Relaxed surfaces of PdCr2O6 (P2/m)

Miller indices refer to the conventional cell with roughly a = 6.3 Å, b = 3.0 Å, c = 9.8 Å, beta = 106.7°. A slab's termination, or an adsorbate's site, needn't be the most stable one. Unless it was free, the lattice is the bulk crystal's, which may come from another functional.

A (001) slab (16 Cr, 48 O and 8 Pd atoms, net moment 3.7 μB), relaxed in r2SCAN with the first 44 atoms held:
72
Lattice="5.9276 0 0 2.9638 6.2715 0 0 0 33.1454" pbc="T T F"
O 2.964 4.914 12.233
O 5.928 4.914 12.233
Cr 2.964 2.994 12.263
Cr 5.928 2.994 12.263
Cr 4.446 6.14 12.312
Cr 7.409 6.14 12.312
O 2.964 1.094 12.372
O 5.928 1.094 12.372
O 1.482 3.04 13.487
O 4.446 3.04 13.487
O 4.446 6.058 14.171
O 7.409 6.058 14.171
O 2.964 1.733 15.286
O 5.928 1.733 15.286
Cr 1.482 2.959 15.347
Cr 4.446 2.959 15.347
O 2.964 4.185 15.426
O 5.928 4.185 15.426
Cr 2.964 6.104 15.396
Cr 5.928 6.104 15.396
O 4.446 6.194 16.573
O 7.409 6.194 16.573
O 1.482 2.691 17.24
O 4.446 2.691 17.24
O 2.964 4.738 18.179
O 5.928 4.738 18.179
Pd 2.964 2.827 18.546
Pd 5.928 2.827 18.546
Pd 4.446 5.963 18.546
Pd 7.409 5.963 18.546
O 2.964 0.916 18.913
O 5.928 0.916 18.913
O 1.482 2.963 19.852
O 4.446 2.963 19.852
O 4.446 5.731 20.519
O 7.409 5.731 20.519
O 2.964 1.469 21.666
O 5.928 1.469 21.666
Cr 1.482 2.695 21.744
Cr 4.446 2.695 21.744
Cr 2.964 5.821 21.695
Cr 5.928 5.821 21.695
O 2.964 3.921 21.805
O 5.928 3.921 21.805
O 7.409 4.432 7.391
O 7.409 5.734 7.766
O 4.446 5.973 7.868
O 2.956 1.966 8.544
O 5.935 1.966 8.544
Pd 4.446 3.149 9.07
Pd 7.409 3.249 9.069
Pd 2.988 6.269 9.097
Pd 5.903 6.269 9.097
O 2.991 4.384 9.599
O 5.9 4.384 9.599
O 4.446 0.174 10.41
O 1.482 0.289 10.424
O 1.482 2.853 11.099
O 4.446 2.879 11.152
O 4.446 5.846 22.957
O 7.409 5.875 22.958
O 4.446 2.621 23.611
O 1.482 2.641 23.742
Cr 4.446 5.809 24.734
Cr 7.409 5.803 24.733
Cr 3.076 2.662 24.815
Cr 5.815 2.662 24.815
O 2.937 0.748 25.037
O 5.954 0.748 25.037
O 2.936 4.577 24.987
O 5.956 4.577 24.987
O 4.446 2.678 25.995

A (001) slab (8 Cr, 24 O and 4 Pd atoms), relaxed in r2SCAN with the first 22 atoms held:
36
Lattice="2.9638 0 0 0 6.2715 0 0 0 32.4783" pbc="T T F"
Cr 1.482 0.132 11.645
O 0 1.358 11.566
Cr 0 3.277 11.596
O 0 5.178 11.705
O 1.482 3.231 12.82
O 1.482 0.213 13.504
O 0 4.538 14.619
Cr 0 0.167 14.729
Cr 1.482 3.313 14.68
O 0 2.087 14.759
O 1.482 0.077 15.906
O 1.482 3.58 16.573
O 0 1.533 17.512
Pd 1.482 0.309 17.879
Pd 0 3.445 17.879
O 0 5.356 18.246
O 1.482 3.309 19.184
O 1.482 0.54 19.852
Cr 0 0.45 21.028
O 0 4.802 20.999
O 0 2.351 21.138
Cr 1.482 3.576 21.077
O 1.482 0.329 7.199
O 0 4.395 7.955
Pd 0 0.063 8.436
Pd 1.482 3.2 8.444
O 0 1.975 8.849
O 1.482 6.171 9.768
O 1.482 3.438 10.438
O 1.482 0.409 22.266
O 1.482 3.639 22.932
Cr 1.482 0.469 24.025
O 0 1.668 24.231
Cr 0 3.612 24.279
O 0 5.553 24.289
O 1.482 3.592 25.293

A (20-1) slab (16 Cr, 48 O and 8 Pd atoms, net moment 0.7 μB), relaxed in r2SCAN:
72
Lattice="2.9638 0 0 0 18.8755 0 0 0 26.1919" pbc="T T F"
O 0 9.292 7.014
O 0 3.233 7.193
O 0 15.493 7.245
O 1.482 17.525 8.011
O 1.482 1.266 8.149
O 1.482 11.408 8.132
Cr 1.482 3.12 8.205
Cr 1.482 15.672 8.247
Pd 0 18.831 8.21
O 1.482 5.065 8.345
Pd 1.482 9.407 8.27
O 1.482 7.407 8.389
O 1.482 13.722 8.454
Cr 0 6.233 8.633
Cr 0 12.537 8.598
O 0 3.136 9.546
O 0 9.654 9.555
O 0 15.704 9.604
O 0 18.506 10.239
O 0 6.141 10.38
O 0 12.434 10.353
O 1.482 1.869 11.335
O 1.482 8.023 11.344
Cr 0 3.045 11.383
O 1.482 14.368 11.439
Cr 0 15.608 11.434
O 1.482 4.273 11.522
Pd 0 9.327 11.502
Pd 1.482 18.762 11.501
Cr 1.482 12.514 11.632
O 1.482 16.776 11.614
Cr 1.482 6.142 11.662
O 1.482 10.623 11.681
O 0 0.171 12.767
O 0 6.164 12.841
O 0 12.554 12.806
O 0 2.965 13.351
O 0 8.959 13.425
O 0 15.451 13.386
Cr 1.482 2.988 14.529
O 1.482 17.383 14.511
O 1.482 11.23 14.578
Cr 1.482 15.492 14.559
O 1.482 4.857 14.67
Pd 1.482 9.244 14.691
Pd 0 18.679 14.69
O 1.482 1.107 14.847
Cr 0 6.085 14.809
Cr 0 12.397 14.758
O 1.482 13.638 14.753
O 1.482 7.261 14.857
O 0 2.989 15.812
O 0 15.571 15.839
O 0 9.5 15.953
O 0 5.993 16.646
O 0 12.302 16.588
O 0 18.351 16.637
Cr 0 2.897 17.559
Cr 0 15.469 17.593
O 1.482 14.284 17.738
O 1.482 1.723 17.803
O 1.482 4.064 17.846
Cr 1.482 12.333 17.945
Pd 1.482 18.599 17.922
Cr 1.482 6.01 17.986
O 1.482 7.864 18.043
Pd 0 9.174 17.982
O 1.482 16.597 18.06
O 1.482 10.481 18.181
O 0 12.512 18.947
O 0 5.897 18.999
O 0 18.714 19.178

A (10-1) slab (16 Cr, 48 O and 8 Pd atoms, net moment 2.5 μB), relaxed in r2SCAN:
72
Lattice="2.9638 0 0 0 20.0839 0 0 0 27.2131" pbc="T T F"
O 1.482 19.231 6.717
Pd 0 0.109 7.489
O 0 3.48 7.601
O 0 13.109 7.632
O 1.482 1.329 8.001
Cr 1.482 3.072 8.532
Cr 1.482 13.178 8.668
O 1.482 14.94 9.091
O 0 19.22 9.247
O 1.482 4.878 9.267
O 0 9.318 9.366
O 0 2.696 9.825
Cr 0 15.974 9.838
Cr 0 5.884 9.914
O 0 12.7 9.894
O 1.482 7.074 10.041
O 1.482 17.12 10.035
Pd 1.482 8.983 10.589
Pd 1.482 19.05 10.554
O 1.482 0.884 11.059
O 1.482 10.885 11.157
Cr 0 1.981 11.505
O 0 5.239 11.541
O 0 15.245 11.459
Cr 0 11.964 11.6
O 0 18.866 11.842
O 0 8.754 11.87
O 1.482 3.096 12.041
O 1.482 13.105 12.083
Cr 1.482 14.873 12.675
Cr 1.482 4.825 12.757
O 1.482 16.745 13.032
O 1.482 6.689 13.098
O 0 1.269 13.331
O 0 11.278 13.399
Pd 0 7.887 13.632
Pd 0 17.937 13.581
O 0 14.545 13.814
O 0 4.471 13.882
O 1.482 19.134 14.115
O 1.482 9.078 14.181
Cr 1.482 0.914 14.456
Cr 1.482 10.951 14.538
O 1.482 12.718 15.13
O 1.482 2.644 15.172
O 0 17.07 15.343
O 0 6.958 15.371
Cr 0 13.859 15.613
O 0 0.501 15.672
Cr 0 3.759 15.708
O 0 10.578 15.755
O 1.482 14.938 16.056
O 1.482 4.855 16.154
Pd 1.482 16.84 16.624
Pd 1.482 6.773 16.659
O 1.482 8.703 17.178
O 1.482 18.749 17.172
O 0 13.123 17.319
Cr 0 19.94 17.299
O 0 3.044 17.388
Cr 0 9.849 17.375
O 0 16.505 17.848
O 1.482 0.862 17.946
O 0 6.604 17.966
O 1.482 10.884 18.122
Cr 1.482 12.645 18.545
Cr 1.482 2.668 18.681
O 1.482 4.41 19.212
O 0 2.26 19.613
O 0 12.715 19.581
Pd 0 5.631 19.724
O 1.482 6.593 20.496

A (100) slab (16 Cr, 48 O and 8 Pd atoms), relaxed in r2SCAN with the first 34 atoms held:
72
Lattice="2.9638 0 0 0 19.6944 0 0 0 26.5744" pbc="T T F"
O 1.482 1.29 10.967
O 1.482 11.137 10.967
O 0 6.411 11.099
O 0 16.258 11.099
Pd 0 0 11.211
Pd 0 9.847 11.211
O 0 3.436 11.323
O 0 13.283 11.323
O 1.482 8.557 11.456
O 1.482 18.404 11.456
Cr 1.482 6.821 12.256
Cr 1.482 16.668 12.256
O 1.482 5.063 12.868
O 1.482 14.91 12.868
O 0 0.197 13.147
O 0 10.044 13.147
Cr 0 3.877 13.175
Cr 0 13.724 13.175
O 1.482 2.724 13.427
O 0 7.248 13.408
O 1.482 12.571 13.427
O 0 17.095 13.408
Pd 1.482 0.9 14.215
Pd 1.482 10.747 14.215
O 0 4.399 15.023
O 1.482 8.924 15.003
O 0 14.247 15.023
O 1.482 18.771 15.003
O 0 1.603 15.283
Cr 0 7.771 15.255
O 0 11.45 15.283
Cr 0 17.618 15.255
O 1.482 6.585 15.563
O 1.482 16.432 15.563
O 0 8.772 6.892
O 0 18.619 6.892
Pd 1.482 8.984 8.117
Pd 1.482 18.832 8.117
O 1.482 6.936 8.731
O 1.482 16.783 8.731
O 0 2.582 9.143
O 0 12.429 9.143
O 0 9.608 9.246
O 0 19.455 9.246
Cr 0 5.956 9.384
Cr 0 15.803 9.384
O 1.482 4.744 9.473
O 1.482 14.591 9.473
Cr 1.482 2.934 10.098
Cr 1.482 12.781 10.098
Cr 1.482 4.803 16.133
Cr 1.482 14.65 16.133
O 1.482 3.169 17.058
O 0 8.262 17.069
O 1.482 13.016 17.058
O 0 18.109 17.069
Pd 0 1.881 17.321
O 0 5.259 17.327
Pd 0 11.728 17.321
O 0 15.106 17.327
O 1.482 0.65 17.736
O 1.482 10.497 17.736
Cr 1.482 8.746 18.33
Cr 1.482 18.594 18.33
O 1.482 6.955 18.932
O 1.482 16.802 18.932
Cr 0 5.67 19.027
Cr 0 15.517 19.027
O 0 9.049 19.295
O 0 18.896 19.295
O 1.482 4.765 19.598
O 1.482 14.612 19.598
